Relaxed point defects in TeCu2Cl2 (R3)

Each is one defect in a periodic cell, named by the atoms that it adds and removes. Nearby atoms may have rearranged, and its site needn't be the most stable one. Unless it was free, the lattice is the bulk crystal's, which may come from another functional.

One Cu vacancy (Cl24Cu23Te12, charge -1), loosely relaxed in r2SCAN+rVV10:
59
Lattice="7.5173 -4.3401 -7.8886 0 8.6803 -7.8886 7.5173 4.3401 7.8886" pbc="T T T"
Cu 9.34 5.739 -13.099
Cl 10.171 5.257 -11.061
Cl 7.356 2.368 -11.048
Cl 5.58 5.813 -10.999
Cu 9.42 3.273 -10.355
Cu 5.626 3.668 -10.264
Te 10.556 7.505 -8.359
Cu 13.049 7.765 -8.363
Te 8.738 0.017 -8.293
Te 3.168 5.381 -8.342
Cu 1.75 7.45 -8.331
Cu 7.71 -2.29 -8.193
Cl 5.839 2.92 -8.062
Cl 9.513 3.63 -8.057
Cl 7.063 6.646 -8.045
Cu 5.458 5.195 -7.438
Cu 9.064 5.783 -7.364
Cu 7.887 2.115 -7.343
Cl 13.35 7.249 -6.095
Cl 2.104 7.937 -6.09
Cl 7.183 -2.352 -5.973
Cu 0.372 6.48 -5.387
Cl 5.726 5.617 -5.152
Cu 12.845 9.435 -5.217
Cl 7.258 2.101 -5.13
Cl 9.567 5.228 -5.147
Te 3.082 3.251 -4.372
Cu 7.705 6.449 -4.399
Te 8.759 8.705 -4.376
Te 10.632 1.027 -4.278
Cu 9.218 3.129 -4.338
Cu 5.588 3.439 -4.338
Cu 1.745 1.444 -3.389
Cu 7.905 10.785 -3.39
Cu 12.901 0.742 -3.331
Te 8.723 -0.15 -2.451
Te 3.135 5.406 -2.389
Te 10.619 7.572 -2.435
Cl 5.848 2.89 -2.117
Cl 9.527 3.578 -2.092
Cl 7.115 6.44 -2.142
Cu 7.89 1.952 -1.488
Cu 5.374 5.119 -1.432
Cu 9.265 5.781 -1.424
Cl 2.051 0.903 -1.175
Cl 7.265 10.811 -1.183
Cl 13.217 1.337 -1.128
Cl 7.281 2.121 0.762
Cl 9.565 5.245 0.798
Cl 5.709 5.666 0.79
Te 10.669 1.005 1.538
Cu 9.283 3.097 1.515
Cu 5.581 3.436 1.52
Te 8.757 8.726 1.548
Te 3.075 3.242 1.575
Cu 7.698 6.449 1.574
Cl 5.886 2.937 3.769
Cl 9.57 3.614 3.779
Cl 7.099 6.466 3.82

One Te vacancy (Cl24Cu24Te11, charge +2), loosely relaxed in r2SCAN+rVV10:
59
Lattice="7.5173 -4.3401 -7.8886 0 8.6803 -7.8886 7.5173 4.3401 7.8886" pbc="T T T"
Cu 5.529 4.992 -13.123
Cl 9.628 5.45 -11.131
Cl 7.299 2.131 -11.018
Cl 5.958 5.627 -10.976
Cu 9.244 3.278 -10.397
Cu 5.58 3.467 -10.304
Cu 8.012 6.017 -9.758
Te 8.721 0.097 -8.382
Cu 7.79 -2.324 -8.332
Te 3.132 5.428 -8.285
Cu 1.702 7.532 -8.339
Te 10.447 7.9 -8.322
Cu 12.994 7.727 -8.231
Cl 9.474 3.698 -8.128
Cl 5.795 2.96 -8.036
Cl 6.994 6.689 -7.944
Cu 7.853 2.17 -7.356
Cu 9.273 5.898 -7.44
Cu 5.394 5.142 -7.322
Cl 7.03 -2.148 -6.152
Cl 1.968 8 -6.082
Cl 13.292 7.169 -6.021
Cu 9.123 -2.795 -5.474
Cu 0.353 6.462 -5.342
Cl 9.55 5.193 -5.204
Cl 7.283 2.19 -5.138
Cl 5.658 5.715 -5.101
Cu 9.348 3.009 -4.515
Cu 5.604 3.533 -4.394
Cu 7.751 6.36 -4.401
Te 10.647 0.899 -4.321
Te 3.048 3.309 -4.339
Te 8.776 8.668 -4.273
Cu 13.004 0.604 -3.529
Cu 1.64 1.472 -3.378
Cu 7.845 10.755 -3.309
Te 3.132 5.477 -2.414
Te 10.611 7.553 -2.296
Cl 5.73 2.844 -2.177
Cl 9.705 3.495 -2.206
Cl 7.187 6.348 -2.163
Cu 5.375 5.081 -1.476
Cu 9.244 5.647 -1.369
Cl 13.369 1.116 -1.291
Cu 7.789 2.904 -1.347
Cl 2.186 0.951 -1.205
Cl 7.252 10.796 -1.104
Cl 7.35 2.157 0.726
Cl 5.815 5.565 0.72
Cl 9.722 5.177 0.814
Cu 7.832 6.385 1.448
Te 3.089 3.364 1.517
Cu 9.264 3.067 1.595
Te 8.772 8.718 1.559
Te 10.717 1.011 1.705
Cu 5.718 3.514 1.69
Cl 7.097 6.427 3.681
Cl 5.752 2.669 3.793
Cl 9.431 3.6 3.843

One Te vacancy (Cl24Cu24Te11, charge -2), loosely relaxed in r2SCAN+rVV10:
59
Lattice="7.5173 -4.3401 -7.8886 0 8.6803 -7.8886 7.5173 4.3401 7.8886" pbc="T T T"
Cl 9.618 5.405 -11.129
Cl 7.309 2.161 -11.024
Cl 5.748 5.716 -11.022
Cu 9.21 3.295 -10.286
Cu 5.626 3.52 -10.3
Cu 7.828 5.812 -9.924
Te 8.76 0.048 -8.365
Te 10.396 7.843 -8.439
Cu 7.694 -2.222 -8.348
Te 3.145 5.384 -8.322
Cu 1.687 7.434 -8.347
Cu 12.858 7.63 -8.335
Cl 9.601 3.63 -8.054
Cl 5.861 2.955 -8.049
Cl 7.08 6.52 -7.972
Cu 9.408 5.85 -7.377
Cu 7.902 2.102 -7.332
Cu 5.363 5.152 -7.308
Cl 7.115 -2.198 -6.097
Cl 2.095 7.922 -6.078
Cl 13.393 7.258 -6.036
Cu 9.283 -2.878 -5.552
Cu 0.377 6.442 -5.373
Cu 12.953 9.421 -5.319
Cl 7.278 2.172 -5.14
Cl 9.562 5.165 -5.144
Cl 5.692 5.719 -5.094
Cu 9.449 2.952 -4.492
Cu 7.755 6.471 -4.453
Te 3.111 3.265 -4.351
Cu 5.601 3.468 -4.383
Te 8.79 8.732 -4.323
Te 10.384 0.674 -4.111
Cu 12.75 0.858 -3.466
Cu 1.748 1.45 -3.396
Cu 7.888 10.8 -3.334
Te 3.129 5.489 -2.443
Te 10.642 7.581 -2.37
Cl 9.716 3.526 -2.156
Cl 7.198 6.431 -2.155
Cl 5.913 2.981 -2.118
Cu 5.36 5.189 -1.496
Cu 9.324 5.711 -1.441
Cl 2.074 0.882 -1.182
Cl 13.281 1.244 -1.23
Cl 7.202 10.794 -1.126
Cu 7.984 2.854 -1.024
Cl 5.756 5.635 0.734
Cl 7.193 1.978 0.828
Cl 9.587 5.225 0.802
Cu 9.259 3.048 1.428
Te 3.143 3.337 1.528
Cu 7.706 6.456 1.533
Te 8.756 8.708 1.547
Te 10.706 1.012 1.56
Cu 5.674 3.506 1.642
Cl 5.863 2.894 3.828
Cl 9.513 3.624 3.754
Cl 7.101 6.448 3.763

One Te vacancy (Cl24Cu24Te11, charge +1, atomic moments summing to 2.7 μB), relaxed in r2SCAN+rVV10:
59
Lattice="7.5173 -4.3401 -7.8886 0 8.6803 -7.8886 7.5173 4.3401 7.8886" pbc="T T T"
Cu 5.51 4.994 -13.118
Cl 9.635 5.431 -11.123
Cl 7.281 2.147 -11.027
Cl 5.957 5.665 -10.982
Cu 9.239 3.265 -10.403
Cu 5.583 3.497 -10.296
Cu 8.025 5.992 -9.762
Cu 7.657 -2.274 -8.408
Te 8.677 0.057 -8.381
Te 3.13 5.41 -8.306
Cu 1.682 7.492 -8.273
Cu 12.965 7.768 -8.253
Te 10.419 7.886 -8.338
Cl 9.508 3.642 -8.125
Cl 5.818 2.948 -8.038
Cl 7.035 6.644 -7.936
Cu 9.344 5.832 -7.456
Cu 7.873 2.134 -7.335
Cu 5.389 5.133 -7.334
Cl 7.067 -2.232 -6.176
Cl 13.328 7.187 -6.046
Cl 2.049 7.955 -6.037
Cu 9.199 -2.837 -5.503
Cu 0.363 6.452 -5.359
Cl 9.584 5.158 -5.199
Cl 7.29 2.22 -5.126
Cl 5.669 5.702 -5.114
Cu 9.373 2.979 -4.457
Cu 7.765 6.379 -4.482
Cu 5.569 3.514 -4.367
Te 3.044 3.275 -4.347
Te 8.761 8.676 -4.272
Te 10.498 0.741 -4.239
Cu 12.919 0.646 -3.643
Cu 1.712 1.446 -3.338
Cu 7.886 10.8 -3.314
Te 3.099 5.451 -2.44
Te 10.614 7.567 -2.331
Cl 5.738 2.823 -2.161
Cl 9.743 3.49 -2.176
Cl 7.201 6.255 -2.205
Cu 5.335 5.085 -1.484
Cl 13.26 1.159 -1.366
Cu 7.797 3.017 -1.313
Cu 9.277 5.696 -1.346
Cl 2.091 0.93 -1.143
Cl 7.229 10.834 -1.12
Cl 5.76 5.689 0.694
Cl 7.319 2.386 0.782
Cl 9.75 5.193 0.826
Te 3.07 3.354 1.441
Cu 7.824 6.394 1.383
Te 8.761 8.714 1.535
Cu 9.328 3.084 1.65
Te 10.701 0.987 1.72
Cu 5.701 3.741 1.856
Cl 7.154 6.334 3.656
Cl 5.767 2.65 3.807
Cl 9.557 3.584 3.89

One Te vacancy (Cl24Cu24Te11, charge -1, atomic moments summing to 0.8 μB), loosely relaxed in r2SCAN+rVV10:
59
Lattice="7.5173 -4.3401 -7.8886 0 8.6803 -7.8886 7.5173 4.3401 7.8886" pbc="T T T"
Cl 9.635 5.434 -11.117
Cl 7.318 2.166 -11.029
Cl 5.777 5.702 -11.049
Cu 9.205 3.312 -10.288
Cu 5.65 3.528 -10.272
Cu 7.835 5.831 -9.923
Cu 7.742 -2.252 -8.355
Te 8.746 0.066 -8.383
Te 10.43 7.842 -8.421
Te 3.158 5.399 -8.308
Cu 1.74 7.462 -8.337
Cu 12.919 7.661 -8.289
Cl 9.604 3.636 -8.058
Cl 5.855 2.946 -8.043
Cl 7.081 6.531 -7.972
Cu 9.39 5.856 -7.392
Cu 7.898 2.116 -7.34
Cu 5.381 5.147 -7.307
Cl 7.084 -2.176 -6.122
Cl 2.052 7.959 -6.071
Cl 13.351 7.205 -6.029
Cu 9.217 -2.848 -5.5
Cu 0.374 6.442 -5.374
Cu 12.974 9.387 -5.342
Cl 9.527 5.165 -5.155
Cl 7.254 2.149 -5.144
Cl 5.676 5.72 -5.09
Cu 9.349 2.957 -4.516
Te 3.115 3.267 -4.359
Cu 5.614 3.49 -4.354
Cu 7.73 6.44 -4.399
Te 8.767 8.715 -4.329
Te 10.517 0.795 -4.212
Cu 12.874 0.751 -3.456
Cu 1.741 1.459 -3.41
Cu 7.865 10.777 -3.322
Te 3.133 5.502 -2.452
Te 10.651 7.576 -2.386
Cl 9.67 3.519 -2.18
Cl 5.894 2.967 -2.11
Cl 7.186 6.447 -2.131
Cu 5.359 5.181 -1.493
Cu 9.323 5.718 -1.448
Cl 2.116 0.9 -1.199
Cl 13.315 1.211 -1.237
Cl 7.244 10.813 -1.109
Cu 7.962 2.848 -1.011
Cl 5.783 5.595 0.743
Cl 9.63 5.217 0.785
Cl 7.178 1.989 0.853
Cu 9.245 3.045 1.391
Te 3.091 3.354 1.537
Cu 7.756 6.424 1.524
Te 8.761 8.71 1.539
Te 10.702 1.023 1.563
Cu 5.63 3.496 1.682
Cl 9.43 3.625 3.733
Cl 7.104 6.475 3.753
Cl 5.79 2.809 3.854

One Cl vacancy (Cl23Cu24Te12, charge +1), loosely relaxed in r2SCAN+rVV10:
59
Lattice="7.5173 -4.3401 -7.8886 0 8.6803 -7.8886 7.5173 4.3401 7.8886" pbc="T T T"
Cu 7.81 2.038 -13.211
Cu 9.648 5.703 -13.121
Cl 5.892 5.789 -11.29
Cl 7.253 2.245 -11.018
Cl 9.812 5.212 -10.944
Cu 5.508 3.599 -10.383
Cu 7.884 6.379 -10.336
Cu 9.269 3.109 -10.227
Cu 7.982 -2.215 -9.031
Cu 1.783 7.511 -8.43
Te 8.686 0.026 -8.282
Te 3.14 5.433 -8.267
Te 10.598 7.596 -8.298
Cu 13.091 7.765 -8.342
Cl 5.773 2.951 -8.117
Cl 7.159 6.408 -8.125
Cl 9.59 3.562 -7.987
Cu 7.789 2.164 -7.412
Cu 5.395 5.143 -7.349
Cu 9.27 5.762 -7.318
Cl 13.237 7.013 -6.112
Cl 1.681 8.073 -6.143
Cl 7.288 2.155 -5.157
Cl 5.696 5.685 -5.152
Cl 9.577 5.281 -5.096
Cu 12.596 8.869 -5.04
Te 3.115 3.264 -4.385
Cu 7.68 6.449 -4.364
Te 8.674 8.733 -4.393
Te 10.677 1.119 -4.297
Cu 9.238 3.154 -4.337
Cu 5.629 3.482 -4.342
Cu 1.754 1.443 -3.379
Cu 7.837 10.821 -3.421
Cu 12.895 0.794 -3.202
Te 8.76 0.04 -2.386
Te 3.115 5.359 -2.365
Te 10.554 7.666 -2.4
Cl 5.834 2.911 -2.12
Cl 9.569 3.621 -2.092
Cl 7.113 6.463 -2.118
Cu 7.878 2.122 -1.407
Cu 5.384 5.126 -1.412
Cu 9.266 5.794 -1.411
Cl 2.396 0.912 -1.208
Cl 7.298 10.838 -1.189
Cl 13.413 1.353 -0.981
Cl 7.251 2.119 0.814
Cl 9.585 5.266 0.813
Cl 5.676 5.682 0.822
Te 10.611 1.02 1.595
Cu 9.205 3.145 1.571
Te 3.062 3.297 1.587
Cu 5.631 3.508 1.61
Cu 7.698 6.392 1.589
Te 8.729 8.703 1.567
Cl 5.779 2.952 3.833
Cl 9.552 3.602 3.801
Cl 7.121 6.456 3.87

One Cl vacancy (Cl23Cu24Te12, charge -1), loosely relaxed in r2SCAN+rVV10:
59
Lattice="7.5173 -4.3401 -7.8886 0 8.6803 -7.8886 7.5173 4.3401 7.8886" pbc="T T T"
Cu 5.398 5.287 -13.087
Cl 7.113 2.099 -11.164
Cl 5.804 5.801 -10.914
Cu 5.537 3.538 -10.308
Cu 7.413 7.109 -10.055
Cu 8.845 2.326 -9.783
Te 8.794 0.023 -8.479
Cu 12.97 7.781 -8.356
Cu 7.578 -2.292 -8.267
Cl 9.384 3.915 -8.305
Te 3.082 5.495 -8.238
Cl 5.853 2.999 -8.056
Te 10.542 7.476 -8.02
Cu 1.503 7.516 -7.897
Cl 6.906 6.707 -7.838
Cu 7.925 2.112 -7.408
Cu 5.306 5.146 -7.294
Cu 8.884 5.866 -7.002
Cl 6.821 -1.792 -6.147
Cl 13.612 7.613 -6.09
Cu 8.956 -2.511 -5.912
Cl 2.085 8.355 -5.727
Cu 0.51 6.586 -5.485
Te 11.117 1.729 -5.267
Cl 7.247 1.897 -5.217
Cl 5.793 5.483 -5.071
Cl 9.517 4.989 -5.019
Cu 7.822 6.437 -4.514
Te 3.188 3.191 -4.36
Cu 5.725 3.29 -4.259
Te 8.736 8.749 -4.328
Cu 9.132 2.576 -4.066
Cu 12.772 0.864 -3.648
Cu 1.757 1.451 -3.369
Cu 7.818 10.818 -3.328
Te 9.336 -0.154 -2.471
Te 3.383 5.357 -2.542
Te 10.585 7.614 -2.354
Cl 7.169 6.495 -2.221
Cl 5.906 2.607 -2.093
Cl 9.468 3.548 -2
Cu 5.633 4.905 -1.618
Cu 7.999 1.726 -1.484
Cl 13.148 1.257 -1.354
Cu 9.27 5.75 -1.379
Cl 1.901 0.857 -1.105
Cl 7.219 10.823 -1.122
Cl 6.314 5.195 0.561
Cl 7.378 1.852 0.802
Cl 9.85 5.226 0.829
Cu 9.239 3.123 1.509
Te 3.18 3.55 1.464
Cu 5.714 3.215 1.594
Cu 7.963 6.379 1.596
Te 8.786 8.759 1.556
Te 10.698 1.055 1.661
Cl 5.738 2.88 3.834
Cl 9.473 3.606 3.815
Cl 7.197 6.53 3.751

One interstitial Cu atom (Cl24Cu25Te12, charge +1), loosely relaxed in r2SCAN+rVV10:
61
Lattice="7.5173 -4.3401 -7.8886 0 8.6803 -7.8886 7.5173 4.3401 7.8886" pbc="T T T"
Cl 5.692 5.605 -11.087
Cl 7.19 2.118 -11.039
Cl 9.541 5.25 -11.047
Cu 9.146 3.135 -10.283
Cu 5.397 3.309 -10.303
Cu 7.715 6.376 -10.194
Cu 7.746 -2.209 -8.415
Te 10.63 7.546 -8.409
Cu 13.127 7.826 -8.385
Te 8.766 0.076 -8.316
Cu 1.74 7.477 -8.282
Te 3.183 5.418 -8.172
Cl 9.608 3.647 -8.055
Cl 5.929 2.991 -8.037
Cl 7.087 6.54 -8.024
Cu 9.261 5.804 -7.353
Cu 7.944 2.167 -7.314
Cu 5.442 5.108 -7.223
Cl 7.154 -2.132 -6.118
Cl 13.351 7.242 -6.137
Cl 2.028 7.951 -6.038
Cu 13.027 9.478 -5.547
Cu 9.273 -2.882 -5.371
Cu 0.354 6.47 -5.336
Cl 7.285 2.114 -5.11
Cl 9.569 5.285 -5.121
Cl 5.719 5.7 -5.058
Te 8.63 8.786 -4.535
Te 10.685 1.085 -4.392
Cu 9.252 3.137 -4.396
Cu 5.608 3.46 -4.379
Te 3.109 3.264 -4.332
Cu 7.737 6.475 -4.32
Cu 11.168 8.784 -4.142
Cu 7.893 10.856 -3.464
Cu 12.912 0.8 -3.404
Cu 1.796 1.448 -3.301
Te 8.773 0.028 -2.449
Te 3.122 5.434 -2.394
Cl 5.852 2.948 -2.133
Cl 9.625 3.607 -2.135
Cl 7.071 6.509 -2.115
Te 10.458 7.54 -2.11
Cu 7.915 2.124 -1.494
Cu 5.354 5.12 -1.394
Cu 9.003 5.628 -1.268
Cl 13.236 1.369 -1.206
Cl 7.325 10.855 -1.232
Cl 2.145 0.928 -1.106
Cl 7.341 2.248 0.741
Cl 5.692 5.741 0.792
Cl 9.673 5.259 0.866
Te 10.689 1.144 1.394
Te 3.113 3.261 1.539
Cu 5.611 3.519 1.506
Cu 7.736 6.419 1.507
Te 8.736 8.715 1.605
Cu 9.161 3.207 1.753
Cl 5.847 2.944 3.75
Cl 7.201 6.385 3.771
Cl 9.739 3.594 3.9

One interstitial Cu atom (Cl24Cu25Te12, charge -1), loosely relaxed in r2SCAN+rVV10:
61
Lattice="7.5173 -4.3401 -7.8886 0 8.6803 -7.8886 7.5173 4.3401 7.8886" pbc="T T T"
Cu 7.845 2.192 -13.261
Cl 7.325 2.147 -11.024
Cl 9.595 5.211 -11.043
Cl 5.649 5.642 -10.968
Cu 7.697 6.394 -10.357
Cu 9.345 3.069 -10.272
Cu 5.616 3.347 -10.206
Te 10.724 7.489 -8.451
Cu 13.239 7.746 -8.454
Te 8.771 0.018 -8.271
Cu 1.758 7.378 -8.288
Te 3.276 5.376 -8.174
Cu 7.702 -2.289 -8.083
Cl 7.243 6.321 -8.075
Cl 9.777 3.566 -8.017
Cl 6.04 2.941 -7.932
Cu 8.069 2.142 -7.269
Cu 9.404 5.754 -7.336
Cu 5.494 5.074 -7.167
Cl 13.347 7.341 -6.153
Cl 2.022 7.999 -6.055
Cl 6.89 -2.241 -5.966
Te 7.778 8.812 -5.454
Cu 9.032 -2.884 -5.36
Cl 7.387 2.132 -5.05
Cl 9.708 5.297 -5.097
Cu 12.431 9.285 -5.127
Cl 5.882 5.638 -5.011
Cu 9.382 3.175 -4.35
Cu 5.614 3.442 -4.398
Te 10.698 1.065 -4.319
Te 3.12 3.22 -4.332
Cu 8.026 6.674 -4.264
Cu 9.909 8.816 -4.163
Cu 7.986 10.64 -3.756
Cu 12.941 0.811 -3.349
Cu 1.767 1.388 -3.324
Te 8.743 -0.008 -2.408
Te 3.232 5.329 -2.369
Cl 5.81 2.804 -2.162
Te 10.682 7.578 -2.2
Cl 9.732 3.613 -2.082
Cl 7.235 6.363 -2.087
Cu 7.942 2.15 -1.549
Cu 5.484 5.051 -1.366
Cl 7.388 10.779 -1.402
Cu 9.311 5.727 -1.26
Cl 13.243 1.345 -1.155
Cl 2.006 0.89 -1.106
Cl 7.414 2.991 0.553
Cl 5.604 5.97 0.791
Cl 9.819 5.432 0.966
Te 10.384 1.032 1.358
Cu 7.725 6.501 1.435
Cu 5.459 3.726 1.508
Te 3.021 3.225 1.597
Te 8.767 8.779 1.597
Cu 9.221 3.369 1.852
Cl 5.899 3.029 3.684
Cl 7.208 6.39 3.759
Cl 9.817 3.496 3.987

One interstitial Cu atom (Cl24Cu25Te12, charge -3), loosely relaxed in r2SCAN+rVV10:
61
Lattice="7.5173 -4.3401 -7.8886 0 8.6803 -7.8886 7.5173 4.3401 7.8886" pbc="T T T"
Cu 7.782 3.744 -14.027
Cu 7.527 1.428 -13.058
Cu 5.5 5.016 -12.894
Cl 6.658 5.136 -10.983
Cl 10.065 5.179 -11.027
Cl 7.202 1.801 -10.86
Cu 9.259 3.117 -10.43
Cu 5.474 3.274 -10.309
Cu 8.597 6.617 -9.855
Te 3.554 6.019 -9.276
Cu 7.749 -2.151 -8.655
Cu 12.804 7.573 -8.441
Te 10.401 8.022 -8.318
Te 8.659 0.099 -8.211
Cl 9.444 3.688 -8.114
Cu 1.575 6.909 -8.051
Cl 5.6 2.926 -8.008
Cl 7.174 6.528 -7.959
Cu 5.241 5.303 -7.605
Cu 7.726 2.258 -7.412
Cu 9.45 5.913 -7.411
Te 1.606 4.421 -6.388
Cl 7.328 -2.6 -6.171
Cl 2.469 7.937 -6.065
Cl 13.308 7.049 -5.97
Cu 9.595 -2.865 -5.292
Cl 5.483 5.795 -5.262
Cl 7.279 2.81 -5.234
Cl 9.67 5.398 -5.145
Cu 7.586 6.444 -4.6
Te 10.453 1.034 -4.392
Te 8.684 8.725 -4.384
Cu 9.334 3.302 -4.262
Cu 5.342 3.644 -4.299
Te 2.908 3.155 -4.164
Cu 7.768 10.768 -3.385
Cu 12.663 0.719 -3.293
Te 8.114 0.012 -3.239
Cu 1.315 1.493 -3.131
Te 10.517 7.778 -2.368
Te 3.101 5.366 -2.328
Cl 7.144 6.374 -2.275
Cl 5.868 2.963 -2.108
Cl 9.673 3.682 -2.053
Cu 8.009 2.008 -1.754
Cu 5.382 5.134 -1.431
Cu 9.196 5.93 -1.254
Cl 7.092 10.73 -1.165
Cl 2.001 0.77 -1.072
Cl 13.225 1.317 -1.134
Cl 7.465 2.132 0.632
Cl 5.821 5.669 0.757
Cl 9.62 5.291 0.873
Te 3.206 3.316 1.438
Cu 9.399 3.139 1.533
Cu 5.781 3.434 1.475
Cu 7.62 6.801 1.541
Te 10.846 1.148 1.822
Cl 5.733 2.906 3.714
Cl 9.214 3.74 3.798
Cl 6.841 6.491 3.801

One interstitial Te atom (Cl24Cu24Te13, charge +2), relaxed in r2SCAN+rVV10:
61
Lattice="7.5173 -4.3401 -7.8886 0 8.6803 -7.8886 7.5173 4.3401 7.8886" pbc="T T T"
Cu 5.451 5.337 -13.327
Cu 7.784 2.234 -13.195
Cl 9.865 5.188 -11.096
Cl 6.269 5.426 -11.128
Cl 7.276 2 -10.985
Cu 9.259 3.103 -10.431
Cu 5.655 3.404 -10.175
Cu 8.181 6.197 -9.946
Cu 7.945 -2.32 -8.602
Cu 1.65 7.51 -8.421
Te 8.757 0.045 -8.346
Te 3.133 5.446 -8.249
Cu 12.921 7.597 -8.233
Te 10.442 7.777 -8.232
Cl 9.488 3.628 -8.108
Cl 5.805 2.902 -7.953
Cl 7.01 6.602 -8.037
Cu 9.07 5.754 -7.4
Cu 7.885 2.116 -7.302
Cu 5.393 5.126 -7.318
Cl 7.305 -2.296 -6.285
Cl 1.957 7.955 -6.144
Cl 13.168 7.378 -5.942
Cu 9.384 -2.889 -5.382
Cl 9.601 5.265 -5.173
Cl 7.285 2.126 -5.078
Cl 5.748 5.584 -5.083
Te 10.745 1.052 -4.421
Cu 9.271 3.123 -4.397
Te 2.989 3.318 -4.316
Cu 5.535 3.401 -4.268
Te 8.767 8.597 -4.186
Cu 7.787 6.107 -4.149
Cu 1.32 1.716 -3.306
Cu 7.47 10.421 -3.214
Te 8.813 0.057 -2.48
Te 3.2 5.415 -2.352
Te 10.66 7.576 -2.235
Cl 5.8 2.794 -2.051
Cl 9.598 3.602 -2.112
Cl 7.162 6.443 -2.043
Cl 2.32 0.822 -1.369
Cl 13.578 0.915 -1.42
Cu 7.893 2.104 -1.425
Cu 5.451 5.016 -1.412
Cu 9.311 5.738 -1.297
Cl 7.181 10.64 -0.972
Te 11.334 1.907 0.644
Cl 5.885 5.433 0.811
Cl 7.501 2.074 0.868
Cl 9.609 5.292 0.93
Te 3.141 3.302 1.474
Te 8.732 8.81 1.605
Cu 7.733 6.512 1.676
Cu 9.371 3.147 1.772
Cu 5.781 3.406 1.857
Te 10.833 1.91 3.436
Cl 8.354 3.917 3.729
Cl 6.775 6.896 3.755
Cl 5.428 2.457 3.876
Cu 5.583 4.891 4.214

One interstitial Te atom (Cl24Cu24Te13, charge +4), loosely relaxed in r2SCAN+rVV10:
61
Lattice="7.5173 -4.3401 -7.8886 0 8.6803 -7.8886 7.5173 4.3401 7.8886" pbc="T T T"
Te 7.503 4.41 -14.114
Cl 7.212 2.256 -11.135
Cl 5.758 5.842 -11.092
Cl 9.721 5.197 -11.027
Cu 9.191 3.09 -10.3
Cu 5.585 3.657 -10.31
Cu 7.85 6.4 -10.347
Te 8.782 0.122 -8.276
Te 3.227 5.317 -8.257
Te 10.528 7.563 -8.273
Cl 5.853 2.848 -8.131
Cl 9.662 3.614 -8.07
Cl 7.148 6.37 -8.115
Cu 7.548 -2.244 -7.987
Cu 13.17 7.662 -7.958
Cu 1.686 7.49 -7.847
Cu 7.948 2.298 -7.36
Cu 5.532 4.944 -7.3
Cu 9.149 5.719 -7.259
Cl 6.195 -1.014 -6.672
Cl 12.809 5.901 -6.602
Cl 3.367 8.074 -6.501
Cu 14.741 6.281 -5.495
Cu 5.515 -2.809 -5.441
Cu 2.201 9.717 -5.389
Cl 7.289 2.25 -5.176
Cl 5.723 5.727 -5.169
Cl 9.598 5.202 -5.102
Te 10.645 0.957 -4.369
Te 3.052 3.309 -4.329
Cu 5.623 3.592 -4.349
Cu 7.761 6.336 -4.325
Te 8.838 8.686 -4.318
Cu 9.191 3.097 -4.248
Cu 12.971 0.611 -3.51
Cu 1.559 1.48 -3.506
Cu 8.016 10.865 -3.469
Te 8.75 0.074 -2.376
Te 10.608 7.54 -2.388
Te 3.192 5.392 -2.342
Cl 5.861 2.907 -2.186
Cl 9.773 3.585 -2.112
Cl 7.138 6.459 -2.136
Cu 7.961 2.283 -1.478
Cu 5.486 5.038 -1.379
Cu 9.212 5.7 -1.421
Cl 13.138 0.893 -1.261
Cl 1.702 1.154 -1.254
Cl 7.615 10.909 -1.243
Cl 7.308 2.128 0.721
Cl 9.478 5.251 0.798
Cl 5.7 5.632 0.804
Te 3.048 3.229 1.534
Te 10.678 0.988 1.567
Cu 9.162 3.098 1.622
Cu 5.654 3.48 1.592
Te 8.8 8.769 1.577
Cu 7.717 6.409 1.675
Cl 5.883 2.762 3.756
Cl 9.666 3.694 3.783
Cl 6.943 6.59 3.808

One interstitial Te atom (Cl24Cu24Te13, charge -2), relaxed in r2SCAN+rVV10:
61
Lattice="7.5173 -4.3401 -7.8886 0 8.6803 -7.8886 7.5173 4.3401 7.8886" pbc="T T T"
Te 7.503 4.338 -12.168
Cl 6.556 0.696 -10.869
Cl 4.867 7.012 -10.888
Cl 11.081 5.36 -10.846
Cu 7.057 6.375 -10.56
Cu 6.068 2.921 -10.511
Cu 9.447 3.76 -10.514
Te 8.928 0.097 -8.347
Te 3.127 5.227 -8.334
Te 10.462 7.7 -8.332
Cl 6.009 2.906 -8.183
Cl 9.488 3.756 -8.186
Cl 7.025 6.337 -8.213
Cu 7.525 -2.145 -8.061
Cu 13.09 7.525 -8.047
Cu 1.887 7.567 -8.003
Cu 8.004 2.109 -7.337
Cu 5.338 5.03 -7.342
Cu 9.193 5.877 -7.333
Cl 6.415 -1.144 -6.434
Cl 12.821 6.065 -6.422
Cl 3.307 7.995 -6.367
Cl 7.217 2.192 -5.159
Cl 9.553 5.163 -5.167
Cl 5.813 5.69 -5.175
Cu 5.569 -2.628 -4.914
Cu 14.521 6.138 -4.903
Cu 2.447 9.518 -4.908
Cu 9.266 3.011 -4.422
Cu 5.512 3.532 -4.399
Cu 7.812 6.515 -4.411
Te 10.593 0.864 -4.314
Te 2.984 3.424 -4.305
Te 8.986 8.739 -4.314
Cu 12.845 0.567 -3.343
Cu 1.623 1.598 -3.325
Cu 8.09 10.826 -3.328
Te 8.513 -0.165 -2.485
Te 3.082 5.742 -2.494
Te 10.955 7.511 -2.49
Cl 9.545 3.486 -2.164
Cl 7.274 6.51 -2.156
Cl 5.75 3.039 -2.15
Cu 7.771 2.013 -1.552
Cu 5.336 5.324 -1.57
Cu 9.475 5.754 -1.573
Cl 13.249 0.95 -1.085
Cl 1.789 1.055 -1.07
Cl 7.556 10.957 -1.074
Cl 7.354 2.175 0.723
Cl 9.517 5.287 0.709
Cl 5.72 5.59 0.712
Cu 9.419 3.089 1.487
Cu 5.515 3.375 1.53
Cu 7.683 6.559 1.532
Te 10.901 1.083 1.656
Te 3.023 3.042 1.656
Te 8.639 8.878 1.673
Cl 9.497 3.809 3.742
Cl 6.044 2.845 3.757
Cl 6.985 6.312 3.763
